Relaxed structures from a DFT study of these cases:
- an O vacancy with added 2 Cl near the interface of amorphous SiO2 on amorphous InGaZnO4 (model 2)
- an O vacancy near the interface of amorphous SiO2 on amorphous InGaZnO4 (model 2)

They can include metastable forms and reference structures, such as a clean host or a free molecule. Learned potentials proposed many of the starting structures, and made any amorphous part.

A periodic cell (Cl2Ga20In20O149Si35Zn20), relaxed in r2SCAN:
246
Lattice="11 0 0 0 11 0 0 0 26.7144" pbc="T T T"
O 6.985 1.452 0.141
In 8.415 5.801 0.102
In 0.013 9.021 0.085
Zn 9.018 1.138 0.221
O 3.554 9.042 0.199
O 7.248 3.959 0.524
Zn 10.707 3.505 0.613
O 6.735 6.924 0.766
O 6.795 9.501 0.912
Zn 5.904 0.198 1.019
O 9.742 10.527 0.983
Ga 2.55 10.523 1.117
Zn 2.672 7.561 1.262
O 9.732 7.78 1.283
Zn 2.33 2.553 1.716
O 3.956 6.217 1.684
O 4.222 0.071 1.803
O 9.515 2.392 1.774
O 1.427 9.186 1.814
O 0.99 4.077 2.019
O 9.062 5.312 2.088
O 1.607 0.849 2.155
Zn 10.706 6.518 2.334
In 8.491 9.198 2.254
Zn 10.548 0.717 2.428
In 7.865 3.425 2.559
In 5.706 6.654 2.587
O 1.481 6.834 2.921
O 3.511 3.319 2.956
In 2.816 5.234 3.18
O 6.563 1.972 3.306
O 7.448 7.629 3.458
Ga 4.527 10.252 3.462
O 8.911 10.792 3.516
O 6.719 5.056 3.635
Ga 1.589 8.587 3.632
O 3.495 8.747 3.687
O 6.325 10.166 3.743
In 0.029 3.602 3.797
Ga 8.468 5.971 3.817
Zn 4.789 2.376 3.999
Zn 1.879 0.821 4.245
O 0.124 1.628 4.23
Ga 7.327 0.64 4.371
O 9.097 4.059 4.36
O 4.399 6.255 4.418
O 10.051 6.738 4.369
O 3.813 0.62 4.476
O 0.869 10.013 4.609
O 1.517 4.641 5.042
Zn 10.047 0.105 5.131
Zn 6.832 8.666 5.105
Ga 5.69 5.139 5.314
Ga 3.669 7.713 5.445
O 1.747 7.779 5.518
O 8.564 1.33 5.589
O 4.529 3.629 5.576
O 4.974 9.013 5.942
Ga 2.721 3.597 6.094
In 0.203 6.356 6.069
O 6.589 6.738 6.127
O 8.248 9.562 6.089
O 6.102 0.952 6.212
O 2.323 1.779 6.286
In 8.929 3.241 6.342
O 6.977 4.233 6.41
In 4.229 0.07 6.494
Ga 1.03 9.491 6.454
O 10.929 10.984 6.924
O 9.473 5.343 6.998
O 3.899 6.698 7.046
Zn 7.79 0.367 7.235
Zn 6.061 2.676 7.214
O 10.827 3.051 7.225
O 2.635 9.853 7.245
Ga 7.669 5.806 7.335
Ga 0.81 1.519 7.386
O 10.82 8.32 7.412
Zn 5.509 7.749 7.474
Ga 9.009 8.827 7.553
O 2.718 4.114 7.844
O 7.976 2.235 8.053
O 0.984 6.112 8.157
Ga 2.871 5.929 8.33
O 8.193 7.393 8.368
Zn 10.821 4.542 8.472
O 4.28 0.609 8.562
O 8.354 10.131 8.756
Zn 3.234 2.518 8.85
O 5.295 3.057 8.932
O 5.395 8.78 9.008
O 1.482 1.604 9.102
O 7.035 5.324 9.074
In 3.481 9.668 9.149
Ga 0.586 7.811 9.221
O 2.498 7.752 9.592
Ga 8.508 2.715 9.723
O 9.417 4.366 9.842
Ga 5.506 4.64 9.845
O 3.97 5.687 9.829
Ga 8.683 6.139 9.838
O 0.509 9.607 9.944
Zn 9.837 10.583 9.97
In 7.06 8.959 10.208
O 9.817 1.518 10.264
O 10.275 7.097 10.275
In 5.181 1.266 10.357
Ga 0.542 2.073 10.597
O 3.63 2.632 10.81
O 7.199 2.109 10.944
O 3.474 10.6 11.036
Ga 3.569 7.058 11.141
O 0.932 3.784 11.214
O 7.827 7.153 11.153
O 6.102 10.585 11.29
O 8.753 9.728 11.486
Ga 2.749 3.913 11.701
O 5.667 4.764 11.711
In 1.533 10.097 11.696
O 5.205 7.839 11.769
O 0.856 1.048 12.074
In 7.722 0.436 12.311
O 2.902 5.693 12.318
In 9.623 7.913 12.276
O 2.702 8.325 12.346
Zn 6.527 3.267 12.45
Zn 10.778 4.562 12.599
In 6.548 6.463 12.658
In 4.46 9.655 12.673
Cl 8.371 4.511 12.979
O 10.831 6.387 12.978
O 0.266 9.119 13.233
Zn 1.518 7.08 13.268
O 6.186 1.723 13.416
O 2.891 3.298 13.442
O 8.105 7.431 13.845
O 2.331 10.637 13.834
O 8.901 0.729 13.891
In 1.41 1.798 13.902
O 10.855 3.35 14.215
O 5.615 10.379 14.194
In 3.506 5.018 14.326
O 5.282 6.213 14.389
Si 1.064 9.851 14.468
Si 5.698 0.898 14.731
O 0.104 0.018 15.06
Si 9.467 10.935 15.142
O 2.195 6.407 15.162
O 8.964 9.412 15.197
O 4.288 1.442 15.286
Si 8.115 8.062 15.343
O 8.534 3.028 15.617
Si 10.029 3.689 15.566
O 3.993 8.221 15.592
Si 5.282 7.247 15.68
O 6.547 8.201 15.745
O 1.405 8.825 15.658
O 1.895 2.268 15.776
O 9.917 5.283 15.83
O 6.68 1.161 15.994
Si 2.51 7.731 16.063
Si 3.379 2.328 16.25
O 4.011 3.93 16.208
O 9.128 0.617 16.566
Si 8.037 1.802 16.577
O 8.711 7.305 16.631
O 5.115 6.236 16.935
Si 9.389 5.97 17.207
Cl 10.828 3.131 17.353
Si 4.719 4.765 17.466
O 2.533 7.573 17.653
O 3.412 1.929 17.805
O 5.986 3.952 17.95
O 8.325 5.038 17.996
O 7.909 2.341 18.092
O 10.53 6.386 18.271
O 1.009 0.737 18.545
Si 7.467 3.808 18.59
O 3.675 4.884 18.667
Si 2.274 1.736 18.933
Si 2.647 7.953 19.221
O 1.683 3.152 19.419
O 10.052 9.772 19.354
O 3.039 9.491 19.481
Si 0.026 0.062 19.662
Si 10.942 6.6 19.823
O 1.25 7.535 19.891
O 3.787 7.109 19.974
O 3.119 1.044 20.132
O 7.457 3.834 20.201
Si 3.896 5.519 20.154
O 10.053 1.166 20.373
O 0.235 5.14 20.492
O 9.825 7.467 20.631
Si 2.678 10.576 20.637
Si 1.412 4.041 20.735
O 5.373 5.283 20.676
Si 9.418 9.033 20.704
O 1.083 10.561 20.794
O 7.814 9.106 21.009
O 2.767 4.864 21.1
Si 6.551 4.465 21.388
Si 9.475 0.665 21.816
O 7.851 0.604 21.903
O 1.111 2.951 21.883
O 9.909 10.059 21.918
O 3.287 10.327 22.078
O 5.851 3.302 22.257
O 7.385 5.492 22.277
Si 7.343 10.075 22.257
O 5.758 9.906 22.378
O 10.088 1.621 22.956
Si 4.494 10.607 23.086
Si 0.523 2.325 23.235
O 4.894 1.139 23.359
O 9.656 5.024 23.43
O 8.816 7.443 23.392
Si 8.29 5.909 23.544
Si 5.307 2.665 23.616
O 7.934 9.813 23.754
O 1.421 1.243 24.057
O 3.946 3.377 24.195
O 0.512 3.517 24.309
O 0.961 6.046 24.292
Si 8.911 8.696 24.415
Si 10.806 4.934 24.536
O 4.007 9.987 24.486
O 6.466 2.849 24.746
O 3.216 7.409 24.808
O 7.578 5.658 24.941
O 10.366 9.152 24.858
Si 2.079 6.412 25.402
Si 4.034 8.677 25.42
O 5.6 8.277 25.472
Si 1.229 1.276 25.68
Si 3.471 3.549 25.73
O 8.181 8.221 25.813
O 2.783 4.997 25.917
O 10.256 4.947 26.081
O 10.798 1.819 26.211
O 2.384 2.394 26.28
O 1.573 10.815 26.267
Si 6.376 2.918 26.367
O 1.32 7.162 26.614
Si 6.756 8.264 26.564
O 4.772 3.192 26.672

A periodic cell (Cl2Ga20In20O149Si35Zn20), relaxed in r2SCAN:
246
Lattice="11 0 0 0 11 0 0 0 26.7144" pbc="T T T"
O 4.741 3.154 0.012
In 10.986 9.008 0.035
In 8.438 5.848 0.138
O 3.479 9.041 0.092
Zn 9.025 1.143 0.239
O 7.001 1.481 0.219
Zn 10.729 3.497 0.602
O 7.212 3.998 0.603
O 6.655 6.924 0.723
O 6.776 9.497 0.899
Zn 5.899 0.198 1.012
O 9.737 10.513 0.98
Ga 2.531 10.485 1.083
Zn 2.666 7.543 1.219
O 9.702 7.755 1.241
Zn 2.35 2.498 1.721
O 3.944 6.207 1.679
O 4.219 0.002 1.782
O 9.558 2.396 1.803
O 1.431 9.138 1.799
O 1.034 4.036 2
O 9.102 5.31 2.108
O 1.622 0.799 2.153
In 8.469 9.203 2.234
Zn 10.568 0.68 2.434
Zn 10.704 6.558 2.35
In 7.895 3.415 2.585
In 5.71 6.623 2.578
O 1.48 6.804 2.935
O 3.51 3.267 2.985
In 2.815 5.195 3.149
O 6.609 1.956 3.337
O 7.469 7.611 3.425
Ga 4.566 10.204 3.444
O 8.939 10.774 3.523
O 6.755 5.045 3.638
Ga 1.644 8.557 3.623
O 3.548 8.69 3.667
O 6.371 10.15 3.739
In 0.039 3.554 3.756
Ga 8.495 5.969 3.834
Zn 4.826 2.333 3.993
O 0.154 1.59 4.223
Zn 1.927 0.796 4.258
Ga 7.368 0.628 4.41
O 9.144 4.064 4.393
O 4.427 6.197 4.416
O 10.061 6.754 4.416
O 3.879 0.565 4.482
O 0.934 9.974 4.61
O 1.538 4.605 5.024
Zn 10.083 0.061 5.128
Zn 6.902 8.648 5.091
Ga 5.736 5.102 5.316
Ga 3.724 7.649 5.446
O 1.816 7.742 5.536
O 8.635 1.335 5.614
O 4.596 3.579 5.568
O 5.021 8.959 5.917
Ga 2.771 3.547 6.031
In 0.269 6.301 6.068
O 6.665 6.74 6.092
O 8.323 9.551 6.072
O 6.191 0.919 6.213
O 2.328 1.746 6.193
In 9.011 3.244 6.385
O 7.037 4.228 6.419
Ga 1.11 9.461 6.451
In 4.338 10.994 6.493
O 10.974 10.939 6.909
O 9.54 5.337 7.077
O 4.008 6.614 7.064
Zn 6.146 2.65 7.226
Zn 7.883 0.395 7.264
Ga 0.862 1.483 7.349
O 10.886 3.033 7.313
Ga 7.741 5.829 7.296
O 2.703 9.846 7.26
Zn 5.568 7.737 7.47
O 10.908 8.309 7.456
Ga 9.11 8.866 7.541
O 2.829 4.012 7.792
O 8.064 2.258 8.109
O 1.098 6.071 8.112
Ga 2.952 5.808 8.304
O 8.248 7.469 8.389
O 4.414 0.605 8.556
Zn 10.942 4.514 8.577
O 8.461 10.168 8.75
Zn 3.357 2.407 8.767
O 5.456 8.856 8.937
O 1.627 1.421 9.014
O 5.462 3.011 8.976
O 7.028 5.447 9.008
Ga 0.668 7.787 9.224
In 3.518 9.727 9.184
O 2.584 7.75 9.564
Ga 8.609 2.671 9.801
Ga 5.598 4.623 9.815
Ga 8.644 6.183 9.823
O 3.895 5.475 9.927
O 9.403 4.398 9.99
Zn 9.955 10.603 9.964
In 7.135 8.95 10.132
O 0.545 9.512 10.096
O 10.007 1.535 10.186
O 10.41 6.841 10.189
In 5.23 1.269 10.459
Ga 0.753 2.091 10.472
O 1.105 3.948 10.606
O 3.641 2.602 10.724
O 7.366 2.088 11.089
Ga 3.487 7.131 11.139
O 3.512 10.654 11.07
O 7.889 7.165 11.228
O 6.179 10.515 11.271
Ga 2.876 4.133 11.37
Zn 10.891 5.227 11.444
O 8.834 9.758 11.461
O 5.98 4.745 11.611
O 5.208 7.781 11.572
In 1.542 10.181 11.858
O 1.046 1.204 12.018
O 2.71 5.847 12.223
In 7.759 0.382 12.373
O 2.703 8.457 12.383
In 9.522 8.03 12.472
Zn 6.584 3.251 12.619
In 4.58 9.561 12.56
In 6.46 6.462 12.725
O 10.776 6.451 12.861
O 2.951 3.52 13.116
O 5.976 1.533 13.202
Cl 9.52 3.623 13.205
Zn 1.395 7.307 13.365
O 0.22 9.12 13.447
In 1.929 1.907 13.804
O 8.031 7.359 13.925
O 2.002 10.829 14.047
O 4.876 6.797 14.163
O 8.278 10.777 14.204
In 3.331 5.225 14.279
O 5.16 10.364 14.312
Cl 6.622 4.468 14.536
Si 5.403 0.921 14.609
Si 0.81 9.985 14.744
O 3.982 1.687 15.021
O 0.413 2.394 15.045
O 2.105 6.753 15.128
Si 10.133 3.251 15.265
O 10.625 10.841 15.386
Si 9.073 10.425 15.542
Si 8.079 7.577 15.551
O 2.744 3.952 15.737
Si 5.099 7.284 15.715
O 6.395 1.301 15.82
O 8.784 2.56 15.812
O 9.036 8.831 15.841
O 1.392 9.081 15.942
O 6.554 7.869 16.01
O 10.431 4.601 16.102
O 3.973 8.379 16.057
Si 2.429 7.895 16.247
Si 3.55 2.699 16.264
O 8.612 6.357 16.451
Si 7.745 1.614 16.643
O 4.768 5.936 16.567
O 8.485 0.193 16.848
O 4.897 3.231 16.968
O 2.568 1.814 17.173
Si 9.667 5.447 17.264
Si 5.003 4.714 17.597
O 2.332 7.491 17.801
O 7.422 2.314 18.061
O 6.482 4.837 18.194
O 10.599 6.361 18.225
O 8.993 4.397 18.29
O 0.471 0.764 18.353
Si 1.785 1.729 18.561
Si 7.582 3.777 18.736
O 3.86 4.76 18.722
O 1.308 3.158 19.163
O 9.833 9.688 19.339
Si 2.528 7.871 19.359
Si 10.737 0.027 19.595
O 2.839 1.046 19.595
O 2.982 9.398 19.614
Si 10.848 6.553 19.829
O 3.65 6.967 20.074
O 1.121 7.516 20.06
Si 3.831 5.376 20.212
O 7.41 3.693 20.335
O 9.778 1.093 20.37
O 0.088 5.087 20.506
Si 2.538 10.71 20.454
Si 1.217 3.918 20.597
O 9.642 7.372 20.56
O 0.939 10.633 20.627
Si 9.246 8.938 20.693
O 5.232 5.151 20.924
O 2.618 4.641 20.978
O 7.65 9.018 21.025
Si 6.477 4.33 21.499
O 0.954 2.775 21.723
Si 9.318 0.567 21.84
O 9.786 9.964 21.894
O 3.226 10.868 21.89
O 7.7 0.516 21.957
O 5.849 3.092 22.327
O 5.565 9.873 22.304
Si 7.16 9.991 22.256
O 7.296 5.379 22.378
O 9.998 1.506 22.959
Si 4.339 10.637 23.018
Si 0.444 2.228 23.152
O 9.619 4.982 23.42
O 8.764 7.385 23.386
Si 8.251 5.85 23.579
O 4.922 1.006 23.655
Si 5.313 2.566 23.728
O 7.762 9.704 23.741
O 1.357 1.182 24.017
O 3.946 3.322 24.234
O 0.484 3.459 24.186
O 3.7 9.777 24.219
O 0.951 5.976 24.282
Si 8.823 8.656 24.388
Si 10.786 4.866 24.499
O 6.472 2.865 24.83
O 3.255 7.244 24.838
O 10.267 9.163 24.826
O 7.585 5.625 25.003
Si 3.956 8.63 25.321
Si 2.051 6.323 25.413
O 5.56 8.409 25.417
Si 1.18 1.235 25.642
Si 3.445 3.481 25.759
O 8.128 8.187 25.806
O 2.709 4.901 25.965
O 10.249 4.886 26.051
O 10.767 1.818 26.181
O 2.369 2.303 26.264
O 1.492 10.775 26.256
Si 6.365 2.939 26.446
Si 6.693 8.274 26.535
O 1.292 7.128 26.593

A periodic cell (Cl2Ga20In20O149Si35Zn20), relaxed in r2SCAN:
246
Lattice="11 0 0 0 11 0 0 0 26.7144" pbc="T T T"
In 10.976 9.013 0.027
In 8.425 5.854 0.127
O 3.466 9.042 0.087
Zn 9.016 1.145 0.228
O 6.991 1.485 0.197
Zn 10.716 3.502 0.596
O 7.204 4.002 0.591
O 6.642 6.929 0.716
O 6.77 9.504 0.888
Zn 5.894 0.207 1.004
O 9.727 10.516 0.97
Ga 2.522 10.488 1.079
Zn 2.655 7.545 1.217
O 9.693 7.757 1.23
Zn 2.341 2.502 1.71
O 3.938 6.213 1.676
O 4.213 0.001 1.772
O 9.547 2.393 1.791
O 1.421 9.142 1.797
O 1.026 4.04 1.989
O 1.616 0.804 2.143
O 9.095 5.313 2.093
In 8.461 9.202 2.226
Zn 10.7 6.56 2.336
Zn 10.559 0.681 2.426
In 7.888 3.415 2.573
In 5.704 6.629 2.575
O 1.475 6.806 2.928
O 3.509 3.271 2.967
In 2.813 5.198 3.146
O 6.604 1.949 3.318
O 7.466 7.608 3.423
Ga 4.564 10.199 3.431
O 8.94 10.763 3.519
O 6.75 5.046 3.626
Ga 1.638 8.56 3.622
In 0.043 3.557 3.749
O 3.542 8.688 3.664
O 6.368 10.139 3.725
Ga 8.494 5.967 3.823
Zn 4.819 2.329 3.973
O 0.153 1.593 4.212
Zn 1.925 0.796 4.252
Ga 7.362 0.621 4.396
O 9.144 4.064 4.373
O 4.423 6.199 4.419
O 10.061 6.752 4.402
O 3.877 0.561 4.47
O 0.931 9.977 4.614
O 1.545 4.604 5.012
Zn 10.089 0.064 5.123
Zn 6.902 8.646 5.091
Ga 5.739 5.105 5.304
Ga 3.717 7.647 5.452
O 1.81 7.744 5.53
O 8.635 1.331 5.589
O 4.601 3.577 5.551
O 5.02 8.953 5.913
Ga 2.777 3.549 6.029
In 0.271 6.304 6.053
O 6.66 6.74 6.099
O 8.322 9.543 6.082
O 6.195 0.897 6.184
O 2.336 1.746 6.185
In 9.014 3.239 6.36
O 7.048 4.234 6.395
Ga 1.104 9.468 6.459
In 4.334 10.981 6.478
O 10.985 10.958 6.91
Zn 6.149 2.643 7.148
O 9.531 5.344 7.053
O 3.994 6.625 7.082
Zn 7.898 0.387 7.252
Ga 0.874 1.503 7.347
O 10.892 3.047 7.285
Ga 7.732 5.823 7.304
O 2.704 9.828 7.264
Zn 5.569 7.734 7.472
O 10.907 8.32 7.47
Ga 9.104 8.855 7.555
O 2.818 4.015 7.787
O 8.082 2.251 8.069
O 1.081 6.068 8.097
Ga 2.93 5.806 8.31
O 8.252 7.452 8.406
O 4.412 0.573 8.533
Zn 10.873 4.546 8.533
Zn 3.388 2.415 8.773
O 8.469 10.162 8.759
O 5.429 3.022 8.863
O 5.476 8.851 8.939
O 1.642 1.479 9.014
O 7.022 5.431 9.019
Ga 0.659 7.787 9.239
In 3.528 9.686 9.184
O 2.573 7.715 9.583
Ga 8.593 2.635 9.782
Ga 5.59 4.576 9.796
Ga 8.645 6.154 9.84
O 3.851 5.429 9.948
O 9.408 4.365 9.963
Zn 9.952 10.596 9.992
O 0.553 9.511 10.123
O 10.017 1.534 10.22
O 10.419 6.799 10.182
In 7.152 8.929 10.151
In 5.318 1.201 10.356
Ga 0.749 2.122 10.473
O 3.78 2.611 10.736
O 1.145 3.95 10.721
O 7.303 1.944 10.923
O 3.535 10.616 11.059
Ga 3.456 7.114 11.18
O 7.899 7.137 11.247
Ga 2.941 4.159 11.328
O 6.183 10.445 11.31
Zn 10.909 5.251 11.485
O 8.828 9.767 11.48
O 5.913 4.689 11.6
O 5.194 7.715 11.56
In 1.575 10.216 11.873
O 1.172 1.27 12.004
O 2.689 5.821 12.288
In 7.734 0.461 12.359
O 2.706 8.457 12.409
In 9.505 8.068 12.511
In 4.617 9.516 12.559
Zn 5.401 3.239 12.74
In 6.467 6.394 12.71
O 10.787 6.518 12.876
O 3.389 3.501 13.076
O 5.886 1.473 13.205
Cl 9.332 3.86 13.212
Zn 1.391 7.356 13.419
O 0.235 9.182 13.457
In 2.019 2.013 13.783
O 7.991 7.353 13.934
O 2.009 10.909 14.054
O 4.897 6.916 14.164
O 8.299 10.851 14.18
In 3.409 5.288 14.319
O 5.181 10.279 14.352
Cl 6.362 4.422 14.521
Si 5.39 0.84 14.634
Si 0.828 10.054 14.748
O 0.319 2.455 14.781
O 3.971 1.613 15.062
Si 10.074 3.316 15.156
O 2.135 6.778 15.164
O 10.636 10.882 15.414
O 2.653 3.831 15.546
Si 9.079 10.47 15.521
Si 8.076 7.594 15.552
Si 5.102 7.343 15.731
O 6.377 1.292 15.822
O 8.758 2.595 15.763
O 9.021 8.869 15.795
O 1.414 9.127 15.932
O 10.445 4.582 16.103
O 6.567 7.858 16.087
O 3.984 8.426 16.124
Si 3.494 2.673 16.242
Si 2.436 7.94 16.274
O 8.652 6.373 16.421
O 4.691 5.955 16.521
Si 7.74 1.643 16.609
O 8.488 0.23 16.831
O 4.795 3.277 16.959
O 2.489 1.839 17.165
Si 9.682 5.449 17.248
Si 4.955 4.756 17.582
O 2.303 7.53 17.824
O 7.395 2.352 18.018
O 6.446 4.866 18.144
O 10.61 6.356 18.222
O 8.964 4.43 18.276
O 0.426 0.788 18.364
Si 1.736 1.753 18.57
Si 7.548 3.81 18.7
O 3.827 4.826 18.718
O 1.274 3.187 19.165
O 9.807 9.702 19.341
Si 2.494 7.904 19.383
Si 10.7 0.046 19.605
O 2.804 1.074 19.591
O 2.95 9.43 19.631
Si 10.824 6.566 19.829
O 3.613 7.002 20.107
O 1.085 7.543 20.076
Si 3.802 5.41 20.223
O 7.362 3.719 20.297
O 9.735 1.106 20.379
O 0.064 5.108 20.521
O 9.603 7.38 20.54
Si 2.507 10.744 20.464
Si 1.19 3.937 20.605
O 0.908 10.668 20.638
Si 9.214 8.947 20.689
O 5.207 5.177 20.922
O 2.596 4.654 20.979
O 7.619 9.031 21.02
Si 6.453 4.345 21.483
O 0.929 2.784 21.72
Si 9.289 0.574 21.851
O 9.756 9.969 21.894
O 3.203 10.906 21.895
O 7.672 0.524 21.973
O 5.829 3.104 22.309
O 5.535 9.882 22.299
Si 7.13 9.997 22.258
O 7.289 5.381 22.361
O 9.979 1.511 22.965
Si 4.317 10.655 23.019
Si 0.426 2.233 23.151
O 9.608 4.986 23.411
O 8.752 7.388 23.373
Si 8.239 5.852 23.568
O 4.913 1.019 23.653
Si 5.301 2.58 23.715
O 7.736 9.699 23.739
O 1.343 1.186 24.009
O 3.934 3.335 24.221
O 0.474 3.465 24.183
O 3.682 9.79 24.218
O 0.939 5.982 24.275
Si 8.807 8.657 24.38
Si 10.774 4.872 24.494
O 6.464 2.88 24.813
O 3.241 7.253 24.827
O 10.249 9.169 24.818
O 7.572 5.627 24.99
Si 3.942 8.638 25.315
Si 2.04 6.33 25.405
O 5.546 8.417 25.409
Si 1.171 1.239 25.635
Si 3.436 3.488 25.748
O 8.115 8.182 25.796
O 2.7 4.908 25.956
O 10.236 4.893 26.044
O 10.759 1.823 26.173
O 1.483 10.779 26.249
O 2.361 2.308 26.252
Si 6.357 2.945 26.43
Si 6.68 8.279 26.527
O 1.283 7.135 26.586
O 4.734 3.159 26.711

A periodic cell (Cl2Ga20In20O149Si35Zn20), relaxed in r2SCAN:
246
Lattice="11 0 0 0 11 0 0 0 26.7144" pbc="T T T"
O 4.757 3.188 -0.001
In 8.432 5.8 0.099
In 0.001 9.038 0.056
Zn 9.028 1.159 0.232
O 6.991 1.464 0.181
O 3.543 9.036 0.19
Zn 10.744 3.506 0.611
O 7.244 3.971 0.554
O 6.73 6.912 0.749
O 6.813 9.491 0.9
Zn 5.906 0.174 0.995
O 9.749 10.544 0.984
Ga 2.554 10.514 1.113
Zn 2.671 7.557 1.259
O 9.737 7.8 1.276
Zn 2.362 2.536 1.729
O 3.971 6.222 1.68
O 4.236 0.056 1.8
O 9.553 2.407 1.786
O 1.429 9.181 1.815
O 1.035 4.073 2.013
O 9.104 5.327 2.089
O 1.632 0.838 2.165
Zn 10.731 6.56 2.329
In 8.503 9.227 2.255
Zn 10.578 0.72 2.439
In 7.909 3.441 2.575
In 5.731 6.654 2.581
O 1.504 6.835 2.939
O 3.524 3.302 2.991
In 2.846 5.231 3.17
O 6.623 2.001 3.355
O 7.481 7.642 3.442
Ga 4.578 10.252 3.464
O 8.962 10.81 3.532
O 6.769 5.072 3.635
Ga 1.63 8.601 3.631
O 3.541 8.743 3.666
O 6.386 10.191 3.73
In 0.071 3.605 3.789
Ga 8.51 5.995 3.816
Zn 4.838 2.378 4.009
O 0.166 1.636 4.239
Zn 1.936 0.84 4.264
Ga 7.386 0.659 4.402
O 9.155 4.084 4.383
O 4.45 6.25 4.406
O 10.083 6.765 4.392
O 3.883 0.615 4.491
O 0.931 10.024 4.624
Zn 10.104 0.103 5.147
O 1.563 4.648 5.051
Zn 6.903 8.687 5.094
Ga 5.748 5.146 5.315
Ga 3.73 7.715 5.42
O 1.811 7.795 5.526
O 8.634 1.343 5.63
O 4.598 3.635 5.582
O 5.028 9.026 5.901
Ga 2.787 3.597 6.084
In 0.28 6.356 6.06
O 6.666 6.762 6.111
O 8.328 9.574 6.076
O 6.183 0.968 6.24
O 2.365 1.788 6.234
In 9.008 3.257 6.369
O 7.049 4.251 6.409
In 4.316 0.077 6.516
Ga 1.112 9.501 6.465
O 0 10.986 6.939
O 3.989 6.692 7.017
O 9.557 5.358 7.05
Zn 6.143 2.7 7.245
Zn 7.864 0.412 7.278
O 10.892 3.046 7.288
Ga 7.751 5.839 7.303
O 2.71 9.883 7.267
Ga 0.9 1.519 7.384
Zn 5.564 7.782 7.447
O 10.901 8.335 7.446
Ga 9.096 8.879 7.55
O 2.827 4.091 7.84
O 8.063 2.294 8.114
O 1.096 6.11 8.126
Ga 2.98 5.905 8.307
O 8.262 7.457 8.384
Zn 10.922 4.557 8.488
O 4.384 0.657 8.589
O 8.445 10.178 8.756
Zn 3.356 2.542 8.904
O 5.495 8.904 8.911
O 5.426 3.064 8.986
O 7.144 5.348 9.03
O 1.641 1.543 9.067
Ga 0.681 7.81 9.219
In 3.555 9.727 9.175
O 2.587 7.769 9.569
Ga 8.607 2.714 9.801
O 4.097 5.705 9.797
Ga 8.685 6.194 9.816
Ga 5.632 4.665 9.861
O 9.508 4.409 9.983
Zn 9.932 10.608 9.976
O 0.542 9.538 10.056
O 9.967 1.544 10.222
O 10.427 6.899 10.243
In 7.115 8.967 10.187
In 5.271 1.29 10.432
Ga 0.698 2.089 10.533
O 1.14 3.89 10.847
O 3.783 2.708 10.889
O 7.348 2.131 11.077
Ga 3.627 7.081 11.093
O 3.54 10.631 11.062
O 7.946 7.172 11.217
O 6.186 10.575 11.296
Zn 10.868 5.201 11.453
O 5.304 7.869 11.549
O 8.829 9.761 11.465
Ga 2.802 3.952 11.745
O 6.026 4.817 11.66
In 1.6 10.129 11.798
O 1.054 1.127 12.012
O 3.039 5.741 12.295
O 2.771 8.361 12.346
In 7.781 0.416 12.377
In 9.642 8.01 12.386
Zn 6.582 3.276 12.628
In 4.574 9.582 12.606
In 6.531 6.56 12.722
O 10.915 6.431 12.873
Cl 8.741 4.506 13.237
Zn 1.595 7.129 13.338
O 0.278 9.122 13.325
O 6.154 1.573 13.383
O 2.727 3.483 13.511
In 1.458 1.823 13.946
O 8.067 7.568 13.877
O 2.176 10.734 13.963
O 10.591 2.672 14.065
O 8.502 0.033 14.184
O 5.06 6.999 14.216
O 5.313 10.345 14.307
In 3.661 5.146 14.363
Si 0.961 9.894 14.613
Si 5.51 0.884 14.731
Cl 6.033 4.361 14.656
Si 9.678 3.518 14.991
O 4.137 1.629 15.203
O 2.342 6.593 15.155
O 10.918 10.944 15.244
Si 8.146 7.844 15.486
Si 9.343 10.608 15.451
O 8.433 2.783 15.693
Si 5.223 7.555 15.742
O 9.211 9.017 15.748
O 1.36 8.877 15.789
O 1.697 2.386 15.879
O 6.45 1.077 16.039
O 10.244 4.623 16.03
O 6.655 8.219 16.013
O 3.977 8.543 16.011
Si 2.518 7.846 16.2
Si 3.217 2.423 16.273
O 3.778 4.013 16.346
O 8.607 6.564 16.338
Si 7.827 1.611 16.659
O 8.888 0.408 16.779
O 4.96 6.287 16.75
Si 9.516 5.539 17.179
Si 4.663 4.867 17.45
O 3.296 1.872 17.784
O 2.405 7.498 17.761
O 6.031 4.166 17.86
O 8.592 4.641 18.136
O 7.636 2.186 18.151
O 10.533 6.312 18.173
O 0.793 0.793 18.483
Si 7.38 3.704 18.617
O 3.727 4.96 18.736
Si 2.084 1.768 18.85
O 1.475 3.212 19.263
Si 2.511 7.957 19.306
O 9.907 9.774 19.309
O 2.915 9.504 19.515
Si 10.864 0.077 19.619
Si 10.82 6.582 19.76
O 1.082 7.568 19.935
O 2.898 1.114 20.095
O 3.619 7.13 20.127
O 7.256 3.791 20.212
Si 3.805 5.54 20.244
O 9.889 1.152 20.368
O 0.102 5.14 20.472
O 9.63 7.43 20.483
Si 9.276 9.008 20.641
Si 2.532 10.636 20.621
Si 1.268 4.016 20.657
O 0.935 10.583 20.745
O 5.245 5.338 20.875
O 7.678 9.096 20.979
O 2.635 4.795 21.068
Si 6.45 4.452 21.444
Si 9.378 0.618 21.824
O 0.981 2.888 21.784
O 7.757 0.576 21.948
O 9.791 10.001 21.878
O 3.172 10.457 22.061
O 5.798 3.257 22.303
O 7.374 5.437 22.289
Si 7.231 10.044 22.251
O 5.641 9.903 22.356
O 10.047 1.543 22.962
Si 4.393 10.613 23.08
Si 0.479 2.28 23.186
O 9.656 5.001 23.415
O 8.815 7.412 23.371
O 4.848 1.11 23.459
Si 8.288 5.878 23.538
Si 5.274 2.64 23.671
O 7.831 9.739 23.737
O 1.398 1.224 24.032
O 3.925 3.382 24.233
O 0.509 3.49 24.245
O 0.964 6.02 24.297
Si 8.876 8.675 24.385
O 3.897 9.92 24.44
Si 10.808 4.902 24.514
O 6.443 2.842 24.787
O 3.233 7.343 24.841
O 10.317 9.181 24.833
O 7.589 5.632 24.944
Si 2.062 6.382 25.425
Si 4.015 8.65 25.413
O 5.596 8.31 25.464
Si 1.215 1.263 25.659
Si 3.453 3.535 25.766
O 8.178 8.184 25.797
O 2.739 4.966 25.973
O 10.262 4.914 26.062
O 10.792 1.825 26.194
O 2.379 2.36 26.283
O 1.55 10.805 26.267
Si 6.366 2.924 26.407
O 1.302 7.163 26.618
Si 6.757 8.254 26.552
